Relaxed structures from a DFT study of Be on Zn's site at the coherent twin boundary on (111) in ZnTe (F-43m)

They can include metastable forms and reference structures, such as a clean host or a free molecule. Learned potentials proposed many of the starting structures, and made any amorphous part.

A guest at one site (BeTe120Zn119), relaxed in r2SCAN:
240
Lattice="12.9704 -7.4884 0 0 14.9769 0 0 0 35.3345" pbc="T T T"
Te 6.485 -3.744 2.636
Te 10.808 -3.744 2.634
Te 0 0 2.634
Te 4.324 0 2.635
Te 8.647 0 2.641
Te 2.162 3.744 2.634
Te 6.486 3.744 2.636
Te 10.808 3.744 2.634
Te 0 7.488 2.636
Te 4.323 7.488 2.641
Te 8.646 7.489 2.634
Te 2.162 11.232 2.635
Zn 8.647 -4.992 3.519
Zn 2.162 -1.248 3.517
Zn 6.483 -1.249 3.523
Zn 10.81 -1.249 3.523
Zn 0 2.496 3.517
Zn 4.323 2.496 3.519
Zn 8.647 2.498 3.523
Zn 2.16 6.239 3.523
Zn 6.487 6.24 3.523
Zn 10.808 6.24 3.517
Zn 0 9.984 3.519
Zn 4.323 9.987 3.523
Te 8.646 -4.992 6.167
Te 10.812 -1.252 6.172
Te 2.16 -1.247 6.165
Te 6.48 -1.249 6.172
Te 0 2.494 6.165
Te 4.324 2.496 6.167
Te 8.648 2.501 6.172
Te 2.158 6.236 6.172
Te 6.49 6.239 6.172
Te 10.81 6.241 6.165
Te 0 9.984 6.167
Te 4.321 9.99 6.172
Zn 10.809 -6.241 7.054
Zn 4.315 -2.491 7.072
Zn 8.645 -2.495 7.055
Zn 2.161 1.248 7.054
Zn 6.487 1.249 7.055
Zn 10.809 1.246 7.055
Zn 0 4.983 7.072
Zn 4.325 4.993 7.055
Zn 8.655 4.997 7.072
Zn 2.161 8.734 7.055
Zn 6.483 8.738 7.055
Zn 0 12.482 7.054
Te 10.807 -6.24 9.711
Te 4.302 -2.484 9.734
Te 8.64 -2.494 9.712
Te 2.163 1.249 9.712
Te 10.81 1.242 9.712
Te 6.489 1.252 9.712
Te -0.001 4.968 9.734
Te 4.329 4.994 9.712
Te 8.667 5.004 9.734
Te 2.16 8.73 9.712
Te 6.48 8.741 9.712
Te -0.001 12.479 9.711
Zn 8.644 -4.991 10.595
Zn 10.808 -1.255 10.6
Zn 2.136 -1.234 10.633
Zn 6.478 -1.245 10.6
Zn 0 2.467 10.633
Zn 4.325 2.497 10.595
Zn 8.652 2.5 10.6
Zn 2.161 6.233 10.6
Zn 6.491 6.243 10.6
Zn 10.833 6.254 10.633
Zn 0 9.982 10.595
Zn 4.317 9.988 10.6
Te 8.643 -4.99 13.239
Te 10.811 -1.274 13.244
Te 6.461 -1.238 13.244
Te 4.327 2.498 13.239
Te 8.667 2.512 13.244
Te 2.158 6.214 13.244
Te 6.509 6.25 13.244
Te 0 9.98 13.239
Te 4.302 10 13.244
Te 2.039 -1.178 13.29
Te 0 2.355 13.289
Te 10.93 6.311 13.289
Zn 10.829 -3.783 14.119
Zn 6.477 -3.74 14.118
Be 0 0 14.12
Zn 4.279 0.002 14.119
Zn 8.646 0 14.116
Zn 2.141 3.705 14.119
Zn 6.492 3.748 14.118
Zn 10.832 3.781 14.119
Zn 0 7.48 14.118
Zn 4.323 7.488 14.116
Zn 8.69 7.49 14.119
Zn 2.138 11.27 14.119
Te 0 0 16.614
Te 6.485 -3.744 16.765
Te 10.81 -3.745 16.765
Te 4.321 -0.002 16.765
Te 8.647 0 16.763
Te 2.159 3.743 16.765
Te 6.485 3.744 16.765
Te 10.808 3.746 16.765
Te 0 7.488 16.765
Te 4.323 7.488 16.764
Te 8.648 7.487 16.765
Te 2.162 11.235 16.765
Zn 10.832 -6.254 17.607
Zn 4.323 -2.497 17.648
Zn 8.647 -2.497 17.645
Zn 2.138 1.235 17.608
Zn 6.484 1.247 17.646
Zn 10.808 1.249 17.646
Zn 0 4.993 17.648
Zn 4.322 4.992 17.646
Zn 8.646 4.992 17.648
Zn 2.161 8.737 17.645
Zn 6.485 8.736 17.646
Zn -0.001 12.508 17.608
Te 10.821 -6.248 20.263
Te 4.324 -2.497 20.295
Te 8.649 -2.497 20.292
Te 2.15 1.241 20.264
Te 6.483 1.246 20.292
Te 10.808 1.251 20.292
Te 0 4.993 20.295
Te 4.321 4.991 20.292
Te 8.646 4.992 20.295
Te 2.162 8.739 20.292
Te 6.487 8.734 20.292
Te 0 12.495 20.263
Zn 8.659 -4.999 21.16
Zn 6.487 -1.25 21.176
Zn 2.159 -1.247 21.169
Zn 10.809 -1.246 21.176
Zn 0 2.493 21.169
Zn 4.312 2.489 21.16
Zn 8.644 2.496 21.176
Zn 2.161 6.242 21.176
Zn 6.484 6.238 21.176
Zn 10.811 6.242 21.169
Zn 0 9.998 21.16
Zn 4.326 9.984 21.176
Te 8.652 -4.995 23.812
Te 2.16 -1.248 23.817
Te 6.486 -1.249 23.823
Te 10.809 -1.247 23.823
Te 0 2.494 23.817
Te 4.318 2.493 23.812
Te 8.646 2.496 23.823
Te 2.161 6.241 23.823
Te 6.484 6.239 23.823
Te 10.81 6.241 23.817
Te 0 9.99 23.812
Te 4.324 9.984 23.823
Zn 6.49 -3.747 24.707
Zn 10.81 -3.745 24.708
Zn 0 0 24.71
Zn 4.322 -0.001 24.708
Zn 8.647 0 24.712
Zn 2.16 3.743 24.708
Zn 6.48 3.741 24.707
Zn 10.809 3.745 24.708
Zn 0 7.494 24.707
Zn 4.323 7.488 24.713
Zn 8.648 7.488 24.708
Zn 2.161 11.234 24.708
Te 6.487 -3.745 27.366
Te 10.809 -3.745 27.367
Te 0 0 27.367
Te 4.323 0 27.367
Te 8.647 0 27.37
Te 2.162 3.744 27.367
Te 6.484 3.743 27.366
Te 10.809 3.744 27.367
Te 0 7.49 27.366
Te 4.324 7.488 27.37
Te 8.647 7.488 27.367
Te 2.162 11.233 27.367
Zn 8.648 -4.993 28.257
Zn 2.162 -1.248 28.256
Zn 6.485 -1.249 28.256
Zn 10.81 -1.248 28.256
Zn 0 2.496 28.256
Zn 4.323 2.496 28.257
Zn 8.647 2.497 28.256
Zn 2.161 6.24 28.256
Zn 6.486 6.239 28.256
Zn 10.809 6.24 28.256
Zn 0 9.985 28.257
Zn 4.324 9.985 28.256
Te 8.647 -4.992 30.904
Te 2.162 -1.248 30.903
Te 6.485 -1.248 30.903
Te 10.809 -1.248 30.903
Te 0 2.496 30.903
Te 4.324 2.496 30.904
Te 8.647 2.496 30.903
Te 2.162 6.24 30.903
Te 6.486 6.24 30.903
Te 10.809 6.24 30.903
Te 0 9.984 30.904
Te 4.323 9.985 30.903
Zn 10.809 -6.241 31.787
Zn 4.323 -2.496 31.788
Zn 8.647 -2.496 31.788
Zn 2.162 1.248 31.787
Zn 6.486 1.248 31.788
Zn 10.808 1.248 31.788
Zn 0 4.992 31.788
Zn 4.324 4.993 31.788
Zn 8.647 4.992 31.788
Zn 2.162 8.736 31.788
Zn 6.485 8.736 31.788
Zn 0 12.481 31.787
Te 10.808 -6.24 34.436
Te 4.323 -2.496 34.436
Te 8.646 -2.495 34.437
Te 2.162 1.248 34.436
Te 6.486 1.248 34.437
Te 10.808 1.247 34.437
Te 0 4.992 34.436
Te 4.324 4.993 34.437
Te 8.647 4.992 34.436
Te 2.162 8.736 34.437
Te 6.484 8.736 34.437
Te 0 12.48 34.436
Zn 6.485 -3.744 35.322
Zn 10.808 -3.744 35.32
Zn 0 0 35.32
Zn 4.324 0 35.321
Zn 8.647 0 35.326
Zn 2.162 3.744 35.32
Zn 6.486 3.744 35.322
Zn 10.809 3.744 35.32
Zn 0 7.488 35.322
Zn 4.324 7.488 35.326
Zn 8.647 7.489 35.32
Zn 2.162 11.232 35.32

A guest at one site (BeTe120Zn119), relaxed in r2SCAN:
240
Lattice="12.9704 -7.4884 0 0 14.9769 0 0 0 35.3345" pbc="T T T"
Te 0 0 2.477
Te 6.485 -3.744 2.628
Te 10.809 -3.746 2.627
Te 4.322 0.001 2.628
Te 8.647 0 2.626
Te 2.162 3.742 2.628
Te 6.485 3.744 2.628
Te 10.811 3.745 2.628
Te 0 7.489 2.628
Te 4.324 7.489 2.626
Te 8.649 7.49 2.627
Te 2.16 11.234 2.627
Zn 8.647 -4.992 3.51
Zn 2.139 -1.234 3.471
Zn 6.485 -1.248 3.508
Zn 10.809 -1.248 3.508
Zn 0 2.469 3.471
Zn 4.324 2.497 3.51
Zn 8.648 2.496 3.508
Zn 2.162 6.24 3.508
Zn 6.486 6.241 3.508
Zn 10.832 6.254 3.471
Zn 0 9.984 3.51
Zn 4.323 9.985 3.508
Te 2.15 -1.241 6.126
Te 0 2.482 6.126
Te 10.821 6.248 6.126
Te 8.647 -4.992 6.156
Te 10.808 -1.25 6.154
Te 6.484 -1.246 6.154
Te 4.324 2.497 6.156
Te 8.65 2.497 6.154
Te 2.163 6.238 6.154
Te 6.487 6.242 6.154
Te 0 9.984 6.156
Te 4.321 9.985 6.154
Zn 10.811 -6.241 7.036
Zn 4.312 -2.489 7.027
Zn 8.645 -2.496 7.043
Zn 2.159 1.247 7.036
Zn 10.81 1.246 7.044
Zn 6.486 1.25 7.044
Zn 0 4.979 7.027
Zn 4.326 4.992 7.044
Zn 8.659 4.999 7.027
Zn 2.161 8.735 7.043
Zn 6.484 8.739 7.043
Zn 0 12.484 7.036
Te 10.809 -6.241 9.695
Te 4.319 -2.494 9.689
Te 8.646 -2.496 9.7
Te 2.161 1.248 9.694
Te 6.486 1.249 9.701
Te 10.809 1.247 9.7
Te 0 4.987 9.689
Te 4.325 4.993 9.701
Te 8.651 4.995 9.689
Te 2.161 8.735 9.7
Te 6.484 8.738 9.7
Te 0 12.482 9.694
Zn 8.648 -4.993 10.586
Zn 10.811 -1.251 10.585
Zn 2.161 -1.247 10.585
Zn 6.481 -1.248 10.584
Zn 0 2.495 10.585
Zn 4.322 2.496 10.586
Zn 8.648 2.5 10.585
Zn 2.159 6.237 10.585
Zn 6.489 6.24 10.585
Zn 10.81 6.241 10.585
Zn 0 9.986 10.586
Zn 4.322 9.988 10.584
Te 8.648 -4.993 13.233
Te 2.162 -1.248 13.232
Te 6.484 -1.249 13.232
Te 10.81 -1.249 13.232
Te 0 2.496 13.232
Te 4.323 2.496 13.233
Te 8.647 2.498 13.232
Te 2.161 6.24 13.232
Te 6.487 6.24 13.232
Te 10.809 6.241 13.232
Te 0 9.985 13.233
Te 4.324 9.986 13.232
Zn 6.486 -3.745 14.117
Zn 10.809 -3.744 14.117
Zn 0 0 14.117
Zn 4.323 0 14.117
Zn 8.647 0 14.114
Zn 2.162 3.744 14.117
Zn 6.485 3.744 14.117
Zn 10.809 3.745 14.117
Zn 0 7.489 14.117
Zn 4.324 7.488 14.114
Zn 8.647 7.488 14.117
Zn 2.162 11.233 14.117
Te 6.486 -3.744 16.766
Te 10.809 -3.744 16.766
Te 0 0 16.765
Te 4.324 0 16.766
Te 8.647 0 16.764
Te 2.162 3.744 16.766
Te 6.485 3.744 16.766
Te 10.809 3.744 16.766
Te 0 7.489 16.766
Te 4.324 7.488 16.764
Te 8.647 7.488 16.766
Te 2.162 11.233 16.766
Zn 10.809 -6.24 17.65
Zn 4.324 -2.496 17.65
Zn 8.647 -2.496 17.65
Zn 2.162 1.248 17.65
Zn 6.486 1.248 17.65
Zn 10.808 1.248 17.65
Zn 0 4.993 17.65
Zn 4.324 4.993 17.651
Zn 8.647 4.992 17.65
Zn 2.162 8.736 17.65
Zn 6.485 8.736 17.65
Zn 0 12.481 17.65
Te 10.809 -6.241 20.299
Te 4.324 -2.496 20.299
Te 8.648 -2.496 20.3
Te 2.162 1.248 20.299
Te 6.486 1.247 20.3
Te 10.808 1.248 20.3
Te 0 4.993 20.299
Te 4.323 4.993 20.3
Te 8.647 4.992 20.299
Te 2.163 8.737 20.299
Te 6.485 8.736 20.3
Te 0 12.481 20.299
Zn 8.647 -4.992 21.183
Zn 2.162 -1.248 21.183
Zn 6.485 -1.249 21.185
Zn 10.81 -1.248 21.185
Zn 0 2.496 21.183
Zn 4.324 2.496 21.183
Zn 8.647 2.496 21.185
Zn 2.161 6.241 21.185
Zn 6.486 6.24 21.185
Zn 10.809 6.24 21.183
Zn 0 9.984 21.183
Zn 4.324 9.985 21.185
Te 8.648 -4.993 23.831
Te 2.162 -1.249 23.832
Te 6.485 -1.25 23.833
Te 10.811 -1.248 23.833
Te 0 2.496 23.832
Te 4.323 2.495 23.831
Te 8.646 2.497 23.833
Te 2.16 6.241 23.833
Te 6.486 6.238 23.833
Te 10.809 6.24 23.832
Te 0 9.985 23.831
Te 4.325 9.985 23.833
Zn 6.489 -3.746 24.726
Zn 10.809 -3.744 24.722
Zn 0 0 24.72
Zn 4.324 0 24.722
Zn 8.647 0 24.719
Zn 2.162 3.744 24.722
Zn 6.482 3.742 24.726
Zn 10.809 3.744 24.722
Zn 0 7.492 24.726
Zn 4.324 7.488 24.719
Zn 8.647 7.488 24.722
Zn 2.162 11.232 24.722
Te 6.494 -3.749 27.385
Te 10.81 -3.743 27.381
Te 0 0 27.377
Te 4.325 -0.002 27.381
Te 8.647 0 27.377
Te 2.161 3.745 27.381
Te 6.477 3.739 27.385
Te 10.807 3.744 27.381
Te 0 7.498 27.385
Te 4.324 7.488 27.377
Te 8.646 7.487 27.381
Te 2.164 11.233 27.38
Zn 8.657 -4.998 28.282
Zn 6.488 -1.251 28.266
Zn 2.162 -1.248 28.265
Zn 10.81 -1.245 28.266
Zn 0 2.496 28.265
Zn 4.314 2.49 28.282
Zn 8.644 2.495 28.266
Zn 2.161 6.243 28.266
Zn 6.483 6.238 28.266
Zn 10.809 6.24 28.265
Zn 0.001 9.996 28.282
Zn 4.327 9.984 28.265
Te 8.668 -5.004 30.933
Te 6.49 -1.252 30.911
Te 2.163 -1.249 30.912
Te 10.81 -1.242 30.911
Te 0 2.497 30.912
Te 4.303 2.484 30.933
Te 8.641 2.494 30.911
Te 2.161 6.246 30.911
Te 6.481 6.236 30.911
Te 10.807 6.24 30.912
Te 0 10.008 30.933
Te 4.329 9.982 30.911
Zn 10.833 -6.255 31.829
Zn 4.326 -2.498 31.79
Zn 8.653 -2.5 31.794
Zn 2.137 1.234 31.828
Zn 6.479 1.245 31.795
Zn 10.809 1.255 31.794
Zn 0 4.995 31.79
Zn 4.318 4.988 31.794
Zn 8.645 4.991 31.79
Zn 2.162 8.743 31.794
Zn 6.492 8.733 31.794
Zn 0 12.509 31.829
Te 4.328 -2.499 34.435
Te 8.668 -2.512 34.441
Te 6.461 1.238 34.441
Te 10.812 1.274 34.441
Te 0 4.997 34.435
Te 4.303 4.977 34.441
Te 8.643 4.99 34.436
Te 6.509 8.726 34.441
Te 2.159 8.762 34.441
Te 10.931 -6.311 34.487
Te 2.04 1.178 34.487
Te 0 12.622 34.487
Zn 10.832 -3.781 35.316
Zn 6.493 -3.748 35.315
Be 0 0 35.318
Zn 4.279 -0.002 35.316
Zn 8.647 0 35.313
Zn 2.138 3.707 35.317
Zn 6.478 3.74 35.315
Zn 10.829 3.783 35.317
Zn 0 7.497 35.315
Zn 4.324 7.488 35.313
Zn 8.691 7.487 35.316
Zn 2.141 11.272 35.316
